Relaxed structures from a DFT study of O at the coincidence interface of Al(111) with Ti-terminated TiN(111)

They can include metastable forms and reference structures, such as a clean host or a free molecule. Learned potentials proposed many of the starting structures, and made any amorphous part.

A slab (Al76N36OTi48, net moment 7.2 μB), relaxed in r2SCAN with the first 37 atoms held:
161
Lattice="9.8873 2.4465 0 -7.0623 7.3394 0 0 0 34.39" pbc="T T F"
N 0.51 1.651 12.613
N 8.289 2.085 12.632
N -2.309 2.472 12.582
N 5.453 2.889 12.619
N 2.589 3.69 12.619
N -0.232 4.516 12.582
N -3.04 5.293 12.582
N 4.727 5.708 12.613
N -5.85 6.095 12.632
N 1.868 6.548 12.632
N -0.93 7.368 12.613
N -3.735 8.148 12.619
Ti 4.965 1.277 13.782
Ti 2.176 2.038 13.782
Ti -0.648 2.907 13.762
Ti 7.121 3.331 13.797
Ti -3.494 3.637 13.762
Ti 4.229 4.073 13.782
Ti 1.372 4.914 13.797
Ti -1.438 5.737 13.762
Ti -4.186 6.482 13.797
Ti 3.514 6.868 13.76
Ti -6.95 7.361 13.76
Ti 0.68 7.838 13.76
Al 3.79 2.463 16.039
Al 6.525 2.105 16.068
Al -1.913 2.465 16.087
Al 0.879 2.618 16.066
Al -0.423 4.862 16.087
Al 5.38 4.905 16.066
Al -3.244 4.954 16.087
Al 2.732 5.011 16.068
Al -1.952 7.204 16.066
Al -4.95 7.612 16.068
Al 9.144 2.447 16.217
Al 1.126 7.108 16.217
Al 3.923 7.62 16.217
Ti 0.024 0.018 6.502
Ti 4.967 1.243 6.5
Ti 2.143 2.056 6.5
Ti -0.682 2.871 6.501
Ti 7.084 3.28 6.501
Ti -3.509 3.687 6.501
Ti 4.259 4.094 6.5
Ti 1.436 4.909 6.502
Ti -1.389 5.728 6.501
Ti -4.214 6.543 6.502
Ti 3.554 6.948 6.503
Ti 0.728 7.766 6.502
N 1.673 0.423 7.645
N -1.152 1.24 7.643
N 6.616 1.65 7.645
N 3.79 2.463 7.647
N 0.965 3.279 7.644
N -1.86 4.094 7.641
N 5.908 4.502 7.644
N -4.687 4.908 7.643
N 3.081 5.317 7.645
N 0.258 6.135 7.643
N -2.567 6.949 7.644
N 2.377 8.172 7.644
Ti 3.319 0.832 8.865
Ti 0.497 1.647 8.862
Ti 8.265 2.056 8.864
Ti -2.329 2.461 8.86
Ti 5.438 2.871 8.865
Ti 2.612 3.687 8.865
Ti -0.212 4.505 8.861
Ti -3.04 5.316 8.86
Ti 4.729 5.723 8.863
Ti -5.863 6.13 8.863
Ti 1.904 6.543 8.864
Ti -0.919 7.359 8.862
N 0.029 0.014 10.134
N 4.968 1.244 10.135
N 2.145 2.052 10.135
N -0.679 2.871 10.125
N 7.09 3.282 10.131
N -3.51 3.683 10.125
N 4.256 4.093 10.135
N 1.431 4.912 10.131
N -1.391 5.729 10.125
N -4.214 6.535 10.131
N 3.549 6.945 10.134
N 0.729 7.77 10.134
Ti -1.145 1.236 11.402
Ti 6.62 1.66 11.401
Ti 3.79 2.463 11.402
Ti 0.968 3.274 11.398
Ti -1.861 4.093 11.385
Ti 5.904 4.5 11.397
Ti -4.693 4.904 11.402
Ti 3.07 5.315 11.401
Ti 0.258 6.141 11.403
Ti -2.565 6.953 11.397
Ti -5.384 7.752 11.4
Ti 2.378 8.171 11.407
Al 5.172 1.634 18.422
Al -0.474 1.651 18.429
Al 2.361 1.676 18.421
Al -1.872 4.098 18.415
Al 0.983 4.105 18.414
Al 3.805 4.089 18.423
Al 6.595 4.071 18.409
Al -0.451 6.535 18.425
Al -3.309 6.573 18.399
Al 5.2 6.563 18.424
Al 2.42 6.54 18.484
Al -6.13 6.589 18.479
Al 0.923 8.955 18.487
Al -0.465 3.305 20.713
Al 2.368 3.294 20.747
Al 5.186 3.283 20.742
Al 7.999 3.285 20.73
Al -4.705 5.746 20.729
Al -1.89 5.748 20.697
Al 0.955 5.737 20.73
Al 3.791 5.737 20.749
Al 6.601 5.732 20.702
Al 0.944 0.858 20.752
Al -3.292 8.184 20.753
Al -0.481 8.176 20.756
Al 2.347 8.181 20.783
Al -1.886 2.491 23.013
Al 0.928 2.502 23.021
Al 2.36 4.949 23.044
Al 5.188 4.926 23.047
Al -3.318 4.955 23.006
Al -0.485 4.983 23.016
Al 3.78 2.485 23.065
Al 6.594 2.472 23.074
Al 9.398 2.492 23.077
Al -4.707 7.385 23.062
Al -1.883 7.376 23.075
Al 0.913 7.366 23.104
Al 3.752 7.385 23.064
Al -1.911 4.142 25.215
Al -0.503 1.707 25.337
Al 2.328 1.704 25.317
Al 0.957 4.146 25.261
Al 3.8 4.106 25.341
Al 6.602 4.101 25.323
Al 5.192 6.587 25.312
Al 5.196 1.596 25.427
Al -6.15 6.595 25.359
Al -3.306 6.561 25.376
Al 2.33 6.551 25.415
Al 0.878 8.916 25.436
Al -0.604 6.463 26.009
Al 3.595 1.001 27.64
Al 0.826 1.078 27.642
Al -3.208 3.343 27.576
Al 7.989 3.305 27.608
Al 2.281 3.449 27.63
Al -0.565 3.884 27.563
Al 5.195 3.301 27.655
O -0.394 5.752 27.742
Al 3.992 5.764 27.661
Al -4.7 5.87 27.656
Al 2.449 8.336 27.732
Al 1.368 5.974 27.953

A slab (Al76N36OTi48, net moment 7.2 μB), relaxed in r2SCAN with the first 37 atoms held:
161
Lattice="9.8873 2.4465 0 -7.0623 7.3394 0 0 0 34.39" pbc="T T F"
N 0.51 1.651 12.613
N 8.289 2.085 12.632
N -2.309 2.472 12.582
N 5.453 2.889 12.619
N 2.589 3.69 12.619
N -0.232 4.516 12.582
N -3.04 5.293 12.582
N 4.727 5.708 12.613
N -5.85 6.095 12.632
N 1.868 6.548 12.632
N -0.93 7.368 12.613
N -3.735 8.148 12.619
Ti 4.965 1.277 13.782
Ti 2.176 2.038 13.782
Ti -0.648 2.907 13.762
Ti 7.121 3.331 13.797
Ti -3.494 3.637 13.762
Ti 4.229 4.073 13.782
Ti 1.372 4.914 13.797
Ti -1.438 5.737 13.762
Ti -4.186 6.482 13.797
Ti 3.514 6.868 13.76
Ti -6.95 7.361 13.76
Ti 0.68 7.838 13.76
Al 3.79 2.463 16.039
Al 6.525 2.105 16.068
Al -1.913 2.465 16.087
Al 0.879 2.618 16.066
Al -0.423 4.862 16.087
Al 5.38 4.905 16.066
Al -3.244 4.954 16.087
Al 2.732 5.011 16.068
Al -1.952 7.204 16.066
Al -4.95 7.612 16.068
Al 9.144 2.447 16.217
Al 1.126 7.108 16.217
Al 3.923 7.62 16.217
Ti 0.024 0.018 6.502
Ti 4.966 1.243 6.5
Ti 2.143 2.056 6.5
Ti -0.682 2.871 6.501
Ti 7.084 3.28 6.501
Ti -3.509 3.687 6.501
Ti 4.259 4.094 6.5
Ti 1.436 4.909 6.501
Ti -1.39 5.728 6.501
Ti -4.214 6.543 6.501
Ti 3.554 6.948 6.502
Ti 0.728 7.766 6.502
N 1.673 0.423 7.645
N -1.152 1.24 7.643
N 6.616 1.65 7.645
N 3.789 2.463 7.647
N 0.965 3.279 7.644
N -1.86 4.094 7.641
N 5.908 4.502 7.644
N -4.687 4.908 7.643
N 3.081 5.317 7.645
N 0.258 6.135 7.643
N -2.567 6.949 7.644
N 2.377 8.172 7.644
Ti 3.319 0.832 8.864
Ti 0.497 1.647 8.862
Ti 8.265 2.056 8.863
Ti -2.329 2.462 8.86
Ti 5.438 2.871 8.864
Ti 2.612 3.687 8.865
Ti -0.212 4.505 8.861
Ti -3.04 5.316 8.86
Ti 4.729 5.723 8.862
Ti -5.863 6.13 8.863
Ti 1.904 6.543 8.864
Ti -0.92 7.359 8.862
N 0.029 0.014 10.134
N 4.968 1.244 10.135
N 2.145 2.052 10.135
N -0.679 2.871 10.124
N 7.089 3.281 10.13
N -3.511 3.683 10.125
N 4.256 4.093 10.135
N 1.431 4.912 10.131
N -1.392 5.729 10.125
N -4.214 6.536 10.131
N 3.549 6.945 10.134
N 0.729 7.77 10.134
Ti -1.146 1.236 11.402
Ti 6.621 1.66 11.4
Ti 3.79 2.462 11.402
Ti 0.968 3.274 11.397
Ti -1.86 4.093 11.385
Ti 5.904 4.5 11.397
Ti -4.693 4.904 11.402
Ti 3.07 5.315 11.4
Ti 0.259 6.141 11.402
Ti -2.565 6.952 11.398
Ti -5.383 7.752 11.4
Ti 2.377 8.171 11.407
Al -0.468 1.643 18.432
Al 5.183 1.631 18.422
Al 2.367 1.669 18.418
Al -1.859 4.092 18.413
Al 0.994 4.096 18.402
Al 3.812 4.088 18.423
Al 6.603 4.063 18.406
Al -0.437 6.532 18.428
Al -3.297 6.563 18.403
Al 5.203 6.555 18.425
Al 2.423 6.539 18.479
Al -6.119 6.587 18.481
Al 0.932 8.951 18.481
Al -0.438 3.283 20.718
Al 2.38 3.284 20.731
Al 5.196 3.284 20.735
Al 8.009 3.283 20.732
Al -4.684 5.744 20.736
Al -1.87 5.737 20.71
Al 0.968 5.731 20.737
Al 3.803 5.724 20.742
Al 6.615 5.729 20.701
Al -3.286 8.18 20.732
Al 0.963 0.845 20.76
Al -0.472 8.178 20.758
Al 2.368 8.182 20.759
Al -1.87 2.486 23.028
Al 9.417 2.482 23.034
Al -3.276 4.938 23.043
Al -0.459 4.933 23.028
Al 2.371 4.915 23.036
Al 5.184 4.925 23.035
Al -1.88 7.385 23.035
Al 0.939 7.377 23.034
Al 3.78 7.373 23.038
Al 0.965 2.467 23.055
Al 3.767 2.464 23.053
Al 6.581 2.48 23.056
Al -4.685 7.374 23.08
Al -0.435 1.666 25.339
Al -1.887 4.134 25.328
Al 0.944 4.12 25.334
Al 6.622 4.112 25.328
Al -6.147 6.538 25.331
Al 2.339 6.526 25.329
Al 5.179 6.554 25.343
Al 5.193 1.656 25.428
Al 3.807 4.092 25.355
Al -3.268 6.573 25.403
Al -0.485 6.573 25.354
Al 0.949 8.984 25.35
Al 2.403 1.664 25.451
Al -1.891 2.504 27.619
Al -4.79 7.175 27.632
Al 3.668 7.266 27.641
Al 0.896 2.496 27.701
Al 6.674 2.502 27.662
Al 9.411 2.452 27.743
Al 2.401 4.782 27.655
Al -3.339 4.89 27.689
Al -0.476 4.928 27.661
Al 5.187 4.884 27.664
Al 0.912 7.32 27.681
O 1.014 0.846 28.498

A slab (Al77N36Ti48, net moment 7.2 μB), relaxed in r2SCAN with the first 37 atoms held:
161
Lattice="9.8873 2.4465 0 -7.0623 7.3394 0 0 0 34.39" pbc="T T F"
N 0.51 1.651 12.613
N 8.289 2.085 12.632
N -2.309 2.472 12.582
N 5.453 2.889 12.619
N 2.589 3.69 12.619
N -0.232 4.516 12.582
N -3.04 5.293 12.582
N 4.727 5.708 12.613
N -5.85 6.095 12.632
N 1.868 6.548 12.632
N -0.93 7.368 12.613
N -3.735 8.148 12.619
Ti 4.965 1.277 13.782
Ti 2.176 2.038 13.782
Ti -0.648 2.907 13.762
Ti 7.121 3.331 13.797
Ti -3.494 3.637 13.762
Ti 4.229 4.073 13.782
Ti 1.372 4.914 13.797
Ti -1.438 5.737 13.762
Ti -4.186 6.482 13.797
Ti 3.514 6.868 13.76
Ti -6.95 7.361 13.76
Ti 0.68 7.838 13.76
Al 3.79 2.463 16.039
Al 6.525 2.105 16.068
Al -1.913 2.465 16.087
Al 0.879 2.618 16.066
Al -0.423 4.862 16.087
Al 5.38 4.905 16.066
Al -3.244 4.954 16.087
Al 2.732 5.011 16.068
Al -1.952 7.204 16.066
Al -4.95 7.612 16.068
Al 9.144 2.447 16.217
Al 1.126 7.108 16.217
Al 3.923 7.62 16.217
Ti 0.024 0.018 6.5
Ti 4.966 1.243 6.498
Ti 2.143 2.056 6.498
Ti -0.683 2.872 6.5
Ti 7.084 3.281 6.5
Ti -3.51 3.687 6.5
Ti 4.259 4.095 6.498
Ti 1.435 4.91 6.5
Ti -1.39 5.728 6.5
Ti -4.214 6.543 6.5
Ti 3.553 6.949 6.501
Ti 0.728 7.767 6.5
N 1.672 0.423 7.644
N -1.152 1.24 7.641
N 6.615 1.651 7.644
N 3.789 2.464 7.645
N 0.965 3.279 7.643
N -1.86 4.095 7.64
N 5.908 4.502 7.643
N -4.687 4.908 7.642
N 3.081 5.318 7.644
N 0.257 6.136 7.641
N -2.567 6.95 7.643
N 2.377 8.172 7.642
Ti 3.318 0.832 8.863
Ti 0.497 1.647 8.861
Ti 8.265 2.057 8.862
Ti -2.329 2.462 8.859
Ti 5.438 2.872 8.863
Ti 2.612 3.687 8.863
Ti -0.212 4.505 8.859
Ti -3.04 5.317 8.859
Ti 4.729 5.723 8.861
Ti -5.863 6.13 8.862
Ti 1.904 6.543 8.862
Ti -0.92 7.36 8.861
N 0.029 0.014 10.133
N 4.968 1.244 10.134
N 2.145 2.052 10.134
N -0.679 2.871 10.124
N 7.089 3.282 10.13
N -3.511 3.683 10.124
N 4.256 4.093 10.134
N 1.431 4.912 10.13
N -1.392 5.729 10.124
N -4.214 6.536 10.13
N 3.549 6.945 10.133
N 0.728 7.77 10.133
Ti -1.146 1.236 11.402
Ti 6.621 1.66 11.4
Ti 3.79 2.462 11.401
Ti 0.968 3.275 11.397
Ti -1.861 4.093 11.385
Ti 5.904 4.5 11.397
Ti -4.693 4.904 11.402
Ti 3.07 5.315 11.399
Ti 0.258 6.141 11.402
Ti -2.565 6.952 11.397
Ti -5.383 7.752 11.4
Ti 2.377 8.171 11.406
Al -0.467 1.643 18.431
Al 5.183 1.629 18.425
Al 2.369 1.664 18.423
Al -1.864 4.093 18.421
Al 0.991 4.093 18.405
Al 3.807 4.085 18.425
Al 6.601 4.065 18.409
Al -0.44 6.528 18.435
Al -3.298 6.56 18.404
Al 5.201 6.554 18.427
Al 2.421 6.536 18.484
Al -6.122 6.584 18.484
Al 0.933 8.952 18.484
Al -0.443 3.279 20.72
Al 2.378 3.28 20.74
Al 5.192 3.279 20.74
Al 8.007 3.28 20.738
Al -4.689 5.739 20.734
Al -1.874 5.731 20.713
Al 0.961 5.728 20.743
Al 6.61 5.725 20.71
Al -3.289 8.175 20.738
Al 0.961 0.842 20.765
Al 3.796 5.722 20.752
Al -0.475 8.173 20.76
Al 2.366 8.179 20.762
Al -1.873 2.473 23.039
Al 9.418 2.479 23.041
Al -3.275 4.93 23.048
Al -0.456 4.923 23.041
Al 0.943 7.366 23.038
Al 3.775 7.373 23.048
Al 0.956 2.468 23.059
Al 3.765 2.462 23.062
Al 6.577 2.477 23.061
Al 2.363 4.909 23.054
Al 5.177 4.921 23.052
Al -4.684 7.365 23.078
Al -1.877 7.384 23.051
Al -1.874 4.122 25.341
Al 6.605 4.127 25.336
Al 2.36 6.544 25.348
Al -6.129 6.561 25.345
Al 0.95 8.999 25.347
Al -0.435 1.673 25.359
Al 2.387 1.665 25.422
Al 5.183 1.655 25.442
Al 0.962 4.099 25.37
Al 3.795 4.092 25.377
Al -3.27 6.565 25.411
Al -0.469 6.571 25.362
Al 5.175 6.562 25.351
Al 6.586 2.54 27.648
Al -4.69 7.313 27.649
Al -1.851 2.498 27.682
Al 0.963 2.498 27.739
Al 9.32 2.452 27.698
Al -3.293 4.902 27.67
Al 2.416 4.916 27.668
Al -0.463 4.954 27.661
Al 5.188 4.957 27.685
Al 0.904 7.344 27.663
Al 3.711 7.396 27.716
Al 0.954 0.683 29.78

A slab (Al77N36OTi48, net moment 7.2 μB), relaxed in r2SCAN with the first 37 atoms held:
162
Lattice="9.8873 2.4465 0 -7.0623 7.3394 0 0 0 34.39" pbc="T T F"
N 0.51 1.651 12.613
N 8.289 2.085 12.632
N -2.309 2.472 12.582
N 5.453 2.889 12.619
N 2.589 3.69 12.619
N -0.232 4.516 12.582
N -3.04 5.293 12.582
N 4.727 5.708 12.613
N -5.85 6.095 12.632
N 1.868 6.548 12.632
N -0.93 7.368 12.613
N -3.735 8.148 12.619
Ti 4.965 1.277 13.782
Ti 2.176 2.038 13.782
Ti -0.648 2.907 13.762
Ti 7.121 3.331 13.797
Ti -3.494 3.637 13.762
Ti 4.229 4.073 13.782
Ti 1.372 4.914 13.797
Ti -1.438 5.737 13.762
Ti -4.186 6.482 13.797
Ti 3.514 6.868 13.76
Ti -6.95 7.361 13.76
Ti 0.68 7.838 13.76
Al 3.79 2.463 16.039
Al 6.525 2.105 16.068
Al -1.913 2.465 16.087
Al 0.879 2.618 16.066
Al -0.423 4.862 16.087
Al 5.38 4.905 16.066
Al -3.244 4.954 16.087
Al 2.732 5.011 16.068
Al -1.952 7.204 16.066
Al -4.95 7.612 16.068
Al 9.144 2.447 16.217
Al 1.126 7.108 16.217
Al 3.923 7.62 16.217
Ti 0.024 0.018 6.502
Ti 4.966 1.243 6.5
Ti 2.143 2.056 6.5
Ti -0.682 2.871 6.501
Ti 7.084 3.28 6.501
Ti -3.509 3.687 6.501
Ti 4.259 4.094 6.5
Ti 1.436 4.91 6.501
Ti -1.39 5.728 6.501
Ti -4.214 6.543 6.501
Ti 3.553 6.948 6.502
Ti 0.728 7.766 6.502
N 1.673 0.423 7.645
N -1.152 1.24 7.643
N 6.616 1.65 7.645
N 3.79 2.463 7.647
N 0.965 3.279 7.644
N -1.86 4.094 7.641
N 5.908 4.502 7.644
N -4.687 4.908 7.643
N 3.081 5.317 7.645
N 0.258 6.135 7.643
N -2.567 6.949 7.644
N 2.377 8.172 7.644
Ti 3.319 0.832 8.865
Ti 0.497 1.647 8.862
Ti 8.265 2.056 8.864
Ti -2.329 2.462 8.86
Ti 5.438 2.871 8.865
Ti 2.612 3.687 8.865
Ti -0.212 4.505 8.861
Ti -3.04 5.317 8.86
Ti 4.729 5.723 8.862
Ti -5.863 6.13 8.863
Ti 1.904 6.543 8.864
Ti -0.919 7.359 8.862
N 0.029 0.014 10.134
N 4.968 1.244 10.135
N 2.145 2.052 10.135
N -0.679 2.871 10.124
N 7.089 3.282 10.13
N -3.511 3.683 10.125
N 4.256 4.093 10.135
N 1.431 4.911 10.131
N -1.391 5.729 10.125
N -4.214 6.536 10.131
N 3.549 6.945 10.134
N 0.729 7.77 10.134
Ti -1.146 1.236 11.402
Ti 6.62 1.66 11.4
Ti 3.79 2.462 11.402
Ti 0.968 3.274 11.397
Ti -1.86 4.094 11.385
Ti 5.904 4.5 11.397
Ti -4.692 4.903 11.402
Ti 3.07 5.315 11.401
Ti 0.258 6.141 11.402
Ti -2.565 6.952 11.397
Ti -5.383 7.752 11.4
Ti 2.377 8.171 11.406
Al 5.177 1.642 18.423
Al -0.462 1.652 18.43
Al 2.373 1.673 18.418
Al -1.863 4.099 18.418
Al 0.989 4.099 18.407
Al 3.809 4.096 18.424
Al 6.6 4.078 18.41
Al -0.446 6.528 18.426
Al -3.29 6.563 18.41
Al 5.21 6.563 18.434
Al 2.424 6.535 18.489
Al -6.11 6.589 18.483
Al 0.93 8.96 18.487
Al 0.96 0.854 20.75
Al -0.456 3.297 20.723
Al 2.371 3.296 20.733
Al 5.188 3.295 20.736
Al 8.01 3.296 20.731
Al -4.686 5.743 20.736
Al -1.874 5.733 20.719
Al 0.949 5.73 20.74
Al 6.608 5.735 20.717
Al -3.29 8.187 20.743
Al 3.793 5.733 20.763
Al -0.477 8.178 20.751
Al 2.371 8.182 20.762
Al 0.936 2.492 23.042
Al 3.767 2.487 23.044
Al 6.593 2.495 23.047
Al 9.42 2.492 23.049
Al 2.354 4.939 23.046
Al 0.936 7.383 23.049
Al -1.881 2.499 23.052
Al -3.29 4.934 23.055
Al -0.469 4.94 23.06
Al 5.178 4.932 23.066
Al -4.705 7.39 23.07
Al -1.888 7.379 23.055
Al 3.774 7.376 23.06
Al -0.482 1.685 25.343
Al 5.181 1.675 25.339
Al -6.132 6.586 25.348
Al -0.469 6.568 25.349
Al 2.35 6.587 25.339
Al 0.938 9.021 25.346
Al 2.345 1.713 25.352
Al -1.875 4.139 25.37
Al 0.955 4.115 25.36
Al 3.739 4.113 25.352
Al 6.586 4.121 25.351
Al -3.32 6.576 25.367
Al 5.183 6.561 25.368
Al 3.739 0.948 27.607
Al -0.41 3.294 27.618
Al 3.697 5.714 27.613
Al 0.95 0.862 27.657
Al 5.165 3.338 27.654
Al 7.987 3.306 27.687
Al -4.789 5.728 27.715
Al 0.914 5.743 27.658
Al 6.646 5.724 27.713
Al -1.896 5.832 27.713
Al -0.473 8.203 27.682
Al 2.336 8.218 27.686
O -3.312 4.947 28.489

A slab (Al77N36Ti48, net moment 7.2 μB), relaxed in r2SCAN with the first 37 atoms held:
161
Lattice="9.8873 2.4465 0 -7.0623 7.3394 0 0 0 34.39" pbc="T T F"
N 0.51 1.651 12.613
N 8.289 2.085 12.632
N -2.309 2.472 12.582
N 5.453 2.889 12.619
N 2.589 3.69 12.619
N -0.232 4.516 12.582
N -3.04 5.293 12.582
N 4.727 5.708 12.613
N -5.85 6.095 12.632
N 1.868 6.548 12.632
N -0.93 7.368 12.613
N -3.735 8.148 12.619
Ti 4.965 1.277 13.782
Ti 2.176 2.038 13.782
Ti -0.648 2.907 13.762
Ti 7.121 3.331 13.797
Ti -3.494 3.637 13.762
Ti 4.229 4.073 13.782
Ti 1.372 4.914 13.797
Ti -1.438 5.737 13.762
Ti -4.186 6.482 13.797
Ti 3.514 6.868 13.76
Ti -6.95 7.361 13.76
Ti 0.68 7.838 13.76
Al 3.79 2.463 16.039
Al 6.525 2.105 16.068
Al -1.913 2.465 16.087
Al 0.879 2.618 16.066
Al -0.423 4.862 16.087
Al 5.38 4.905 16.066
Al -3.244 4.954 16.087
Al 2.732 5.011 16.068
Al -1.952 7.204 16.066
Al -4.95 7.612 16.068
Al 9.144 2.447 16.217
Al 1.126 7.108 16.217
Al 3.923 7.62 16.217
Ti 0.024 0.018 6.501
Ti 4.966 1.243 6.499
Ti 2.143 2.056 6.499
Ti -0.682 2.871 6.5
Ti 7.084 3.28 6.501
Ti -3.509 3.687 6.501
Ti 4.259 4.094 6.5
Ti 1.436 4.91 6.501
Ti -1.39 5.728 6.5
Ti -4.214 6.543 6.501
Ti 3.553 6.948 6.502
Ti 0.728 7.766 6.502
N 1.673 0.423 7.645
N -1.152 1.24 7.643
N 6.615 1.651 7.645
N 3.79 2.463 7.646
N 0.965 3.279 7.644
N -1.86 4.094 7.641
N 5.908 4.502 7.644
N -4.687 4.908 7.643
N 3.081 5.317 7.645
N 0.258 6.135 7.643
N -2.567 6.949 7.644
N 2.377 8.172 7.644
Ti 3.319 0.832 8.864
Ti 0.497 1.647 8.862
Ti 8.265 2.056 8.863
Ti -2.329 2.462 8.86
Ti 5.438 2.871 8.864
Ti 2.612 3.687 8.864
Ti -0.212 4.505 8.86
Ti -3.04 5.316 8.86
Ti 4.729 5.723 8.862
Ti -5.863 6.13 8.863
Ti 1.904 6.543 8.863
Ti -0.92 7.359 8.862
N 0.029 0.014 10.134
N 4.968 1.244 10.135
N 2.145 2.052 10.135
N -0.679 2.871 10.124
N 7.089 3.282 10.13
N -3.511 3.683 10.124
N 4.256 4.093 10.135
N 1.431 4.911 10.131
N -1.391 5.729 10.124
N -4.214 6.536 10.131
N 3.549 6.945 10.134
N 0.729 7.77 10.134
Ti -1.146 1.236 11.402
Ti 6.62 1.66 11.4
Ti 3.79 2.462 11.402
Ti 0.968 3.274 11.397
Ti -1.86 4.094 11.385
Ti 5.904 4.5 11.397
Ti -4.692 4.904 11.402
Ti 3.071 5.315 11.401
Ti 0.258 6.141 11.402
Ti -2.565 6.952 11.397
Ti -5.383 7.752 11.4
Ti 2.377 8.171 11.406
Al 5.182 1.642 18.423
Al -0.46 1.652 18.428
Al 2.376 1.673 18.418
Al -1.86 4.096 18.414
Al 0.993 4.1 18.408
Al 3.811 4.094 18.424
Al 6.602 4.075 18.41
Al -0.44 6.529 18.427
Al -3.288 6.564 18.407
Al 5.21 6.56 18.43
Al 2.426 6.536 18.488
Al -6.111 6.592 18.482
Al 0.933 8.96 18.485
Al 0.957 0.856 20.748
Al -0.451 3.293 20.718
Al 2.373 3.294 20.732
Al 5.191 3.288 20.738
Al 8.013 3.291 20.731
Al -4.685 5.742 20.73
Al -1.87 5.733 20.71
Al 0.956 5.728 20.741
Al 6.609 5.73 20.709
Al -3.289 8.187 20.738
Al -0.47 8.176 20.749
Al 3.795 5.728 20.757
Al 2.37 8.183 20.761
Al -1.877 2.491 23.045
Al 0.942 2.491 23.045
Al 3.766 2.483 23.045
Al 6.59 2.486 23.046
Al 9.423 2.497 23.05
Al -3.286 4.931 23.039
Al 2.362 4.931 23.046
Al -1.88 7.376 23.043
Al 0.949 7.375 23.045
Al -0.459 4.932 23.05
Al 5.175 4.922 23.058
Al -4.703 7.395 23.062
Al 3.775 7.377 23.053
Al -0.474 1.686 25.35
Al 5.176 1.67 25.348
Al -1.875 4.132 25.348
Al 6.586 4.123 25.344
Al -6.119 6.581 25.343
Al -3.31 6.568 25.346
Al -0.47 6.559 25.342
Al 2.362 6.57 25.346
Al 5.187 6.559 25.345
Al 0.941 9.015 25.335
Al 2.35 1.705 25.37
Al 0.959 4.115 25.371
Al 3.745 4.108 25.369
Al 0.94 0.873 27.664
Al -0.451 3.313 27.659
Al 5.162 3.308 27.654
Al 7.975 3.3 27.67
Al -4.734 5.713 27.672
Al 0.946 5.743 27.658
Al 3.757 5.739 27.658
Al -1.919 5.795 27.667
Al 6.637 5.76 27.666
Al -3.316 8.222 27.652
Al -0.461 8.185 27.662
Al 2.351 8.227 27.674
